Relaxed structures from a DFT study of Hf on Y's site in Y2O3 (Ia-3)

They can include metastable forms and reference structures, such as a clean host or a free molecule. Learned potentials proposed many of the starting structures, and made any amorphous part.

A periodic cell (HfO96Y63, charge -1), relaxed in DD-r2SCAN (26.7% exact exchange):
160
Lattice="0 -10.5661 -10.5661 10.5661 0 10.5661 -10.5661 -10.5661 0" pbc="T T T"
O -1.593 -11.826 -9.408
O -4.132 -14.241 -9.301
O -6.551 -17.006 -8.96
Y -7.922 -18.497 -7.928
Y -4.936 -15.847 -7.928
Y -2.639 -13.204 -7.929
Y -0.32 -10.575 -7.932
O -6.555 -14.697 -6.903
O -4.014 -11.721 -6.886
O 1.275 -9.412 -6.888
O -6.432 -19.531 -6.555
O -1.152 -12.169 -6.556
O -4.131 -17.446 -6.544
O -8.966 -17.12 -6.449
O -3.68 -14.581 -6.446
O -1.597 -9.302 -6.445
Y -5.281 -13.209 -5.64
Y -0.004 -7.926 -5.628
Y -2.641 -16.186 -5.28
Y -7.931 -15.506 -5.299
Y -2.641 -10.909 -5.278
Y 2.651 -10.242 -5.3
Y 0.006 -13.214 -4.952
Y -5.288 -18.492 -4.939
O -3.68 -19.851 -4.119
O -6.887 -17.117 -4.134
O -1.611 -14.58 -4.121
O -6.446 -14.253 -4.06
O 1.607 -11.837 -4.132
O -3.681 -9.314 -4.108
O -1.162 -17.449 -4.006
O -4.136 -12.177 -4.021
O 1.163 -8.966 -4.022
O -1.163 -6.88 -4.027
O -4.014 -16.982 -3.667
O -9.306 -14.686 -3.708
O 1.26 -14.688 -3.671
O -1.269 -11.727 -3.682
O 4.018 -9.413 -3.687
Y -5.65 -15.849 -2.66
Y -7.923 -13.191 -2.688
Y -2.649 -18.48 -2.629
Y -0.353 -15.839 -2.641
Y -2.681 -13.177 -2.606
Y 2.64 -13.209 -2.641
Y -4.926 -10.619 -2.581
Y 0.342 -10.558 -2.645
Y 5.626 -10.561 -2.637
Y -2.638 -7.924 -2.641
Y 2.635 -7.904 -2.621
Y -0.334 -5.286 -2.643
O -1.268 -19.966 -1.601
O 1.263 -17.004 -1.6
O 4.017 -11.723 -1.603
O -1.248 -9.387 -1.602
O 1.279 -6.424 -1.615
O -4.157 -14.618 -1.497
O -6.492 -11.87 -1.527
O -6.928 -14.565 -1.278
O -1.182 -14.245 -1.267
O -9.399 -12.16 -1.289
O 1.15 -12.169 -1.271
O -4.127 -8.951 -1.258
O 6.444 -8.968 -1.262
O 4.146 -6.873 -1.253
O -1.163 -3.673 -1.277
O -1.61 -17.101 -1.152
O -3.598 -11.788 -1.176
O 1.612 -9.299 -1.157
O -1.598 -6.539 -1.156
O 3.677 -14.582 -1.148
O 6.888 -11.832 -1.15
Y -0.003 -18.487 -0.343
Y 5.282 -13.209 -0.346
Y 0.036 -7.887 -0.34
Hf -5.503 -13.492 -0.172
Y 2.641 -16.195 0.001
Y -2.647 -15.47 0.002
Y -7.902 -10.919 -0.017
Y 2.643 -10.915 -0.002
Y -2.63 -10.218 -0.004
Y 7.927 -10.216 0.008
Y -2.64 -4.934 -0.004
Y 2.783 -5.544 0.119
Y -0.003 -13.197 0.342
Y -5.275 -7.922 0.349
Y -0.001 -2.638 0.332
Y 5.281 -7.93 0.364
O 1.596 -14.581 1.149
O 6.882 -6.508 1.147
O 1.497 -4.032 1.137
O -4.036 -14.065 1.18
O -6.329 -12.143 1.182
O -1.562 -11.807 1.167
O -6.88 -9.3 1.151
O 3.68 -9.338 1.162
O -3.68 -6.541 1.158
O 1.159 -17.453 1.265
O 4.128 -12.181 1.268
O 9.415 -8.962 1.268
O -1.133 -8.934 1.279
O 1.186 -6.88 1.287
O -1.263 -14.686 1.603
O 1.274 -11.72 1.602
O -4.003 -9.391 1.611
O 6.552 -9.407 1.606
O -1.295 -4.127 1.605
O 1.317 -1.169 1.575
O 4.035 -6.592 1.693
Y 5.533 -5.167 2.498
Y 2.749 -2.764 2.531
Y 0.34 -15.851 2.635
Y -2.62 -13.172 2.644
Y 2.638 -13.208 2.636
Y -5.605 -10.566 2.631
Y 4.936 -10.572 2.645
Y -0.336 -10.55 2.644
Y -2.633 -7.917 2.641
Y 0.333 -5.285 2.642
Y 2.629 -7.957 2.657
Y 7.901 -7.899 2.651
O -4.002 -11.702 3.695
O 1.258 -9.431 3.717
O -1.274 -6.435 3.695
O 9.299 -6.436 3.676
O 4.025 -4.151 3.78
O 1.148 -14.248 4.005
O -1.145 -12.142 4.025
O 4.126 -8.999 4.041
O 6.434 -6.9 4.021
O 1.177 -3.7 4.003
O 3.675 -11.843 4.127
O -1.608 -9.288 4.132
O 1.591 -6.566 4.145
O 6.879 -3.995 4.075
O 3.704 -1.282 4.076
Y 5.283 -2.644 4.944
Y -0.003 -7.924 4.953
Y 7.891 -5.62 5.249
Y -2.641 -10.898 5.29
Y 2.647 -10.226 5.297
Y 2.635 -4.95 5.294
Y -0.013 -13.208 5.622
Y 5.293 -7.933 5.628
O 1.582 -11.824 6.424
O 8.947 -4.009 6.426
O 3.682 -6.566 6.454
O 1.155 -8.958 6.565
O 4.132 -3.676 6.577
O 6.437 -1.591 6.556
O -1.273 -11.719 6.893
O 4.007 -9.448 6.933
O 6.547 -6.436 6.886
Y 0.338 -10.562 7.926
Y 2.648 -7.93 7.932
Y 4.937 -5.287 7.927
Y 7.921 -2.644 7.921
O 6.545 -4.125 8.964
O 4.125 -6.883 9.309
O 1.606 -9.304 9.418

A periodic cell (HfO96Y63, charge +1), relaxed in r2SCAN:
160
Lattice="0 -10.6089 -10.6089 10.6089 0 10.6089 -10.6089 -10.6089 0" pbc="T T T"
O -1.493 -11.958 -9.56
O -4.122 -14.299 -9.333
O -6.576 -17.076 -9.002
Y -7.954 -18.564 -7.959
Y -4.961 -15.912 -7.958
Y -2.658 -13.253 -7.95
Y -0.339 -10.606 -7.956
O -6.574 -14.755 -6.907
O -4.023 -11.767 -6.925
O 1.278 -9.475 -6.938
O -6.463 -19.617 -6.582
O -4.148 -17.515 -6.582
O -1.16 -12.213 -6.599
O -8.998 -17.196 -6.464
O -3.68 -14.627 -6.48
O -1.601 -9.34 -6.47
Y -5.309 -13.258 -5.646
Y 0 -7.957 -5.648
Y -2.654 -16.253 -5.304
Y -7.957 -15.573 -5.305
Y -2.654 -10.949 -5.3
Y 2.653 -10.27 -5.305
Y -5.305 -18.565 -4.964
Y -0.001 -13.261 -4.964
O -3.699 -19.943 -4.144
O -6.911 -17.188 -4.144
O -1.611 -14.634 -4.148
O 1.61 -11.888 -4.148
O -3.695 -9.333 -4.14
O -1.163 -17.515 -4.039
O -6.474 -14.297 -4.018
O -4.149 -12.212 -4.032
O 1.162 -9.007 -4.039
O -1.144 -6.903 -4.022
O -4.032 -17.068 -3.699
O -9.336 -14.76 -3.692
O 1.272 -14.754 -3.704
O -1.273 -11.768 -3.704
O 4.031 -9.454 -3.699
Y -2.654 -18.559 -2.658
Y -5.647 -15.916 -2.651
Y -0.346 -15.911 -2.653
Y -2.654 -13.259 -2.652
Y 2.652 -13.264 -2.652
Y -4.969 -10.607 -2.65
Y 0.345 -10.611 -2.653
Y 5.646 -10.607 -2.651
Y 2.653 -7.963 -2.658
Y -7.966 -13.288 -2.638
Y -2.652 -7.951 -2.65
Y -0.333 -5.301 -2.64
O -1.28 -20.055 -1.614
O 1.272 -17.082 -1.609
O -4.033 -14.75 -1.607
O -6.618 -11.765 -1.601
O 4.032 -11.772 -1.607
O -1.273 -9.441 -1.609
O 1.279 -6.468 -1.614
O -1.161 -14.304 -1.275
O 1.16 -12.219 -1.275
O -4.145 -8.997 -1.275
O 6.47 -9.002 -1.27
O 4.138 -6.911 -1.271
O -1.609 -17.188 -1.159
O 3.709 -14.643 -1.159
O -9.548 -12.307 -1.172
O -3.71 -11.879 -1.159
O 1.608 -9.334 -1.159
O -1.598 -6.548 -1.157
O -1.063 -3.607 -1.172
O -6.912 -14.641 -1.147
O 6.911 -11.881 -1.147
Y -0.002 -18.565 -0.345
Y -5.303 -13.262 -0.341
Y 5.302 -13.261 -0.341
Y 0.001 -7.957 -0.345
Y 2.651 -16.26 -0.002
Y -2.652 -15.567 0
Y -7.967 -10.968 0.011
Y 2.651 -10.955 0
Y -2.652 -10.263 -0.002
Y 7.959 -10.262 -0.018
Y 2.648 -5.652 -0.018
Y -2.643 -4.945 0.011
Y -0.001 -13.261 0.346
Y -5.305 -7.956 0.343
Y 5.304 -7.956 0.346
Hf 0 -2.652 0.37
O 1.491 -3.955 1.049
O 1.61 -14.641 1.161
O -1.611 -11.881 1.161
O -6.925 -9.348 1.154
O 3.696 -9.331 1.162
O -3.685 -6.565 1.154
O 6.912 -6.582 1.162
O 1.157 -17.527 1.274
O -4.149 -14.301 1.277
O -6.488 -12.223 1.276
O 4.147 -12.221 1.277
O -1.158 -8.995 1.274
O 9.449 -9.028 1.271
O 1.159 -6.885 1.271
O -1.276 -14.754 1.611
O 1.275 -11.768 1.611
O 6.588 -9.464 1.604
O -4.034 -9.447 1.606
O 4.02 -6.449 1.604
O -1.202 -4.046 1.562
O 1.201 -1.258 1.562
Y 0.344 -15.914 2.652
Y -2.65 -13.26 2.654
Y 2.649 -13.263 2.654
Y -5.649 -10.61 2.651
Y -0.345 -10.608 2.652
Y 4.954 -10.606 2.653
Y -2.657 -7.959 2.65
Y 2.651 -7.955 2.654
Y 7.956 -7.958 2.654
Y 0.338 -5.308 2.653
Y 5.654 -5.307 2.653
Y 2.657 -2.66 2.659
O -4.036 -11.767 3.702
O 1.273 -9.447 3.701
O 9.335 -6.466 3.701
O -1.28 -6.439 3.671
O 4.022 -4.146 3.684
O 1.157 -14.307 4.037
O -1.158 -12.216 4.037
O 4.139 -8.999 4.033
O 6.469 -6.915 4.033
O 1.159 -3.7 4.01
O -1.612 -9.326 4.145
O 1.6 -6.573 4.139
O 3.678 -1.287 4.129
O 3.694 -11.884 4.153
O 6.914 -4.029 4.153
Y -0.001 -7.957 4.961
Y 5.307 -2.655 4.963
Y -2.653 -10.949 5.304
Y 2.647 -10.269 5.312
Y 7.961 -5.645 5.313
Y 2.652 -4.964 5.308
Y -0.001 -13.261 5.657
Y 5.304 -7.956 5.651
O 1.604 -11.888 6.509
O 3.694 -6.58 6.469
O 9.004 -4.025 6.509
O 1.142 -9.01 6.587
O 4.148 -3.701 6.577
O 6.473 -1.616 6.591
O -1.274 -11.762 6.917
O 4.025 -9.451 6.913
O 6.583 -6.462 6.913
Y 0.332 -10.613 7.969
Y 2.651 -7.962 7.959
Y 4.968 -5.306 7.959
Y 7.965 -2.626 7.971
O 6.617 -4.148 9.008
O 4.144 -6.917 9.333
O 1.597 -9.366 9.452

A periodic cell (HfO96Y63, net moment 1 μB), relaxed in r2SCAN:
160
Lattice="0 -10.6089 -10.6089 10.6089 0 10.6089 -10.6089 -10.6089 0" pbc="T T T"
O -1.605 -11.887 -9.45
O -4.147 -14.309 -9.332
O -6.577 -17.073 -8.997
Y -7.959 -18.567 -7.954
Y -4.961 -15.909 -7.954
Y -2.661 -13.255 -7.962
Y -0.35 -10.607 -7.956
O -6.579 -14.742 -6.91
O -4.047 -11.755 -6.913
O 1.268 -9.448 -6.917
O -6.461 -19.603 -6.595
O -4.134 -17.514 -6.58
O -1.164 -12.221 -6.583
O -9 -17.188 -6.46
O -3.697 -14.63 -6.461
O -1.614 -9.333 -6.466
Y -5.31 -13.256 -5.648
Y 0.006 -7.961 -5.638
Y -2.648 -16.249 -5.303
Y -7.953 -15.579 -5.293
Y -2.655 -10.951 -5.306
Y 2.648 -10.267 -5.307
Y -5.304 -18.563 -4.962
Y -0.006 -13.27 -4.968
O 1.597 -11.899 -4.158
O -3.707 -9.329 -4.153
O -3.695 -19.929 -4.135
O -6.901 -17.194 -4.113
O -1.613 -14.635 -4.141
O -1.13 -17.504 -4.049
O -6.465 -14.297 -4.027
O -4.149 -12.215 -4.03
O 1.173 -9.008 -4.017
O -1.158 -6.913 -4.022
O 4.039 -9.458 -3.759
O -4.016 -17.057 -3.699
O -9.332 -14.756 -3.69
O 1.269 -14.783 -3.725
O -1.282 -11.771 -3.704
Y -2.629 -18.56 -2.661
Y -7.957 -13.26 -2.652
Y 2.64 -13.286 -2.658
Y -4.964 -10.609 -2.658
Y 0.334 -10.614 -2.66
Y -5.642 -15.905 -2.647
Y -0.342 -15.907 -2.647
Y -2.652 -13.26 -2.647
Y 5.596 -10.542 -2.566
Y -2.656 -7.956 -2.65
Y 2.724 -8.03 -2.575
Y -0.333 -5.31 -2.639
O 4.033 -11.88 -1.662
O -1.247 -20.06 -1.611
O 1.279 -17.078 -1.612
O -4.03 -14.744 -1.601
O -6.583 -11.76 -1.611
O -1.295 -9.451 -1.609
O 1.284 -6.467 -1.544
O -1.159 -14.298 -1.271
O -9.454 -12.219 -1.276
O 1.171 -12.216 -1.281
O -4.156 -8.999 -1.276
O 6.57 -8.936 -1.256
O -1.162 -3.699 -1.271
O -1.591 -17.18 -1.157
O 3.692 -14.669 -1.158
O -3.703 -11.877 -1.16
O 1.53 -9.349 -1.153
O 4.165 -6.834 -1.222
O -1.609 -6.582 -1.153
O -6.926 -14.625 -1.141
O 6.908 -11.87 -1.146
Y 5.299 -13.264 -0.354
Y 0.002 -18.566 -0.345
Y -5.305 -13.257 -0.342
Y -0.008 -7.978 -0.337
Y 2.712 -10.906 -0.07
Y 2.651 -16.266 0.004
Y -2.664 -15.582 0.005
Y -7.959 -10.956 0
Y -2.664 -10.263 -0.001
Y 7.96 -10.253 -0.003
Y 2.665 -5.659 0.013
Y -2.656 -4.959 -0.002
Y 0.013 -13.249 0.342
Y 5.227 -8.058 0.307
Y -0.005 -2.655 0.344
Y -5.308 -7.958 0.35
O 6.865 -6.591 1.148
O 1.614 -14.637 1.162
O -1.607 -11.875 1.161
O -6.918 -9.337 1.156
O -3.693 -6.581 1.164
O 1.6 -4.06 1.162
O 1.156 -17.522 1.277
O -4.157 -14.312 1.281
O -6.471 -12.22 1.274
O 4.16 -12.176 1.268
O -1.175 -8.997 1.278
O 9.438 -8.998 1.275
O 3.499 -9.289 1.352
O 1.242 -7.037 1.353
O -1.277 -14.753 1.609
O 1.279 -11.763 1.61
O 6.53 -9.462 1.61
O -4.034 -9.448 1.615
O -1.269 -4.156 1.614
O 1.271 -1.169 1.61
O 3.953 -6.572 1.747
Y 2.644 -13.247 2.639
Y -0.337 -10.609 2.628
Y 7.94 -7.952 2.638
Y 0.359 -5.311 2.642
Y 0.344 -15.912 2.655
Y -2.652 -13.262 2.655
Y -5.654 -10.61 2.655
Y 4.926 -10.6 2.668
Y -2.657 -7.959 2.656
Hf 2.645 -7.952 2.67
Y 5.646 -5.325 2.659
Y 2.655 -2.652 2.653
O 1.323 -9.35 3.593
O -4.029 -11.764 3.699
O -1.246 -6.462 3.693
O 9.332 -6.467 3.694
O 4.031 -4.143 3.682
O 1.165 -14.302 4.032
O -1.153 -12.209 4.028
O 4.042 -8.859 3.998
O 6.468 -6.919 4.036
O 1.152 -3.734 4.022
O 3.692 -11.845 4.148
O 1.715 -6.632 4.071
O 6.909 -4.039 4.142
O 3.691 -1.281 4.139
O -1.576 -9.33 4.156
Y 0.001 -7.942 4.943
Y 5.31 -2.643 4.971
Y -2.665 -10.946 5.325
Y 2.634 -10.24 5.301
Y 7.965 -5.649 5.308
Y 2.674 -4.965 5.296
Y -0.005 -13.264 5.648
Y 5.302 -7.933 5.654
O 1.611 -11.874 6.449
O 1.155 -9.001 6.549
O 3.69 -6.581 6.471
O 9.002 -4.032 6.47
O 4.142 -3.72 6.564
O 6.455 -1.599 6.588
O -1.273 -11.769 6.914
O 4.024 -9.457 6.876
O 6.572 -6.465 6.911
Y 0.346 -10.612 7.954
Y 2.65 -7.956 7.959
Y 4.956 -5.306 7.964
Y 7.94 -2.636 7.955
O 6.576 -4.145 9.001
O 4.143 -6.93 9.334
O 1.617 -9.337 9.439

A periodic cell (HfO96Y63, charge -1), relaxed in r2SCAN:
160
Lattice="0 -10.6089 -10.6089 10.6089 0 10.6089 -10.6089 -10.6089 0" pbc="T T T"
O -1.6 -11.876 -9.448
O -4.151 -14.299 -9.337
O -6.579 -17.073 -8.997
Y -7.954 -18.572 -7.96
Y -4.957 -15.911 -7.96
Y -2.65 -13.257 -7.961
Y -0.319 -10.618 -7.964
O -6.583 -14.758 -6.93
O -4.028 -11.767 -6.914
O 1.283 -9.452 -6.916
O -6.455 -19.609 -6.584
O -4.149 -17.517 -6.573
O -1.154 -12.218 -6.585
O -9.002 -17.192 -6.473
O -3.695 -14.638 -6.47
O -1.603 -9.338 -6.469
Y -5.303 -13.262 -5.662
Y -0.004 -7.959 -5.649
Y -2.652 -16.25 -5.301
Y -7.964 -15.57 -5.32
Y -2.652 -10.952 -5.3
Y 2.663 -10.285 -5.322
Y -5.31 -18.567 -4.96
Y 0.006 -13.268 -4.974
O -6.915 -17.188 -4.151
O 1.614 -11.888 -4.151
O -3.695 -19.929 -4.138
O -1.616 -14.637 -4.14
O -6.469 -14.311 -4.073
O -3.696 -9.35 -4.126
O -1.165 -17.52 -4.02
O -4.155 -12.226 -4.035
O 1.166 -9.003 -4.036
O -1.166 -6.908 -4.041
O -4.029 -17.048 -3.681
O -9.341 -14.748 -3.722
O 1.268 -14.75 -3.685
O -1.276 -11.772 -3.697
O 4.032 -9.453 -3.703
Y -5.672 -15.914 -2.67
Y -0.354 -15.903 -2.652
Y 2.651 -13.262 -2.652
Y -7.955 -13.245 -2.699
Y 0.343 -10.601 -2.656
Y -2.649 -7.956 -2.652
Y -0.334 -5.308 -2.654
Y -2.66 -18.555 -2.639
Y -2.692 -13.228 -2.617
Y -4.947 -10.661 -2.592
Y 5.648 -10.604 -2.648
Y 2.644 -7.936 -2.632
O -1.275 -20.049 -1.607
O 1.27 -17.071 -1.607
O 4.031 -11.768 -1.609
O -1.255 -9.427 -1.609
O 1.286 -6.447 -1.621
O -4.173 -14.675 -1.505
O -6.517 -11.917 -1.533
O -6.954 -14.622 -1.274
O -1.186 -14.303 -1.275
O -9.439 -12.21 -1.297
O 1.152 -12.218 -1.278
O -4.145 -8.987 -1.264
O 6.468 -9.004 -1.269
O 4.163 -6.901 -1.259
O -1.165 -3.688 -1.284
O -1.617 -17.172 -1.155
O 3.691 -14.639 -1.151
O 6.916 -11.882 -1.153
O -3.614 -11.839 -1.177
O 1.618 -9.334 -1.159
O -1.604 -6.568 -1.159
Y -0.003 -18.562 -0.344
Y 5.304 -13.262 -0.347
Y 0.036 -7.919 -0.341
Hf -5.524 -13.54 -0.179
Y 2.651 -16.259 0.001
Y -2.659 -15.533 -0.001
Y -7.935 -10.962 -0.017
Y 2.653 -10.958 -0.002
Y -2.641 -10.26 -0.004
Y 7.959 -10.258 0.008
Y -2.651 -4.955 -0.004
Y 2.792 -5.57 0.122
Y -0.004 -13.251 0.342
Y -5.297 -7.954 0.349
Y -0.002 -2.649 0.332
Y 5.303 -7.961 0.365
O 1.504 -4.047 1.139
O 1.602 -14.638 1.152
O -4.062 -14.123 1.185
O -6.351 -12.195 1.186
O -1.569 -11.857 1.169
O 3.695 -9.373 1.165
O -6.908 -9.337 1.154
O -3.695 -6.57 1.16
O 6.91 -6.535 1.152
O 1.161 -17.524 1.272
O 4.146 -12.231 1.275
O -1.135 -8.97 1.286
O 9.455 -8.999 1.276
O 1.189 -6.908 1.294
O -1.273 -14.749 1.609
O 1.281 -11.766 1.608
O -4.018 -9.432 1.618
O 6.58 -9.446 1.613
O -1.302 -4.146 1.612
O 1.324 -1.171 1.579
O 4.05 -6.614 1.7
Y 5.558 -5.188 2.51
Y 2.76 -2.775 2.541
Y 0.34 -15.916 2.646
Y 2.648 -13.262 2.647
Y -5.627 -10.609 2.641
Y -2.631 -13.226 2.654
Y -0.337 -10.593 2.654
Y 4.957 -10.614 2.656
Y 2.639 -7.989 2.668
Y -2.644 -7.949 2.652
Y 7.933 -7.931 2.663
Y 0.333 -5.307 2.653
O -4.016 -11.749 3.708
O 1.265 -9.472 3.732
O -1.281 -6.459 3.71
O 9.334 -6.46 3.691
O 4.041 -4.17 3.793
O 1.15 -14.306 4.02
O -1.148 -12.192 4.039
O 6.457 -6.929 4.035
O 1.179 -3.718 4.018
O 3.69 -11.893 4.146
O 4.144 -9.035 4.056
O 6.907 -4.011 4.093
O 3.72 -1.288 4.094
O -1.615 -9.324 4.151
O 1.598 -6.596 4.163
Y -0.003 -7.957 4.974
Y 5.304 -2.654 4.965
Y -2.652 -10.941 5.311
Y 2.658 -10.269 5.319
Y 7.923 -5.643 5.271
Y 2.646 -4.972 5.315
Y -0.013 -13.262 5.643
Y 5.315 -7.966 5.65
O 1.589 -11.875 6.448
O 8.983 -4.023 6.45
O 3.697 -6.595 6.478
O 1.157 -8.995 6.594
O 4.151 -3.691 6.605
O 6.461 -1.598 6.584
O -1.279 -11.764 6.92
O 6.576 -6.461 6.914
O 4.022 -9.488 6.961
Y 0.338 -10.605 7.958
Y 2.659 -7.962 7.964
Y 4.958 -5.309 7.959
Y 7.953 -2.655 7.953
O 6.574 -4.144 9
O 4.143 -6.911 9.345
O 1.612 -9.34 9.458
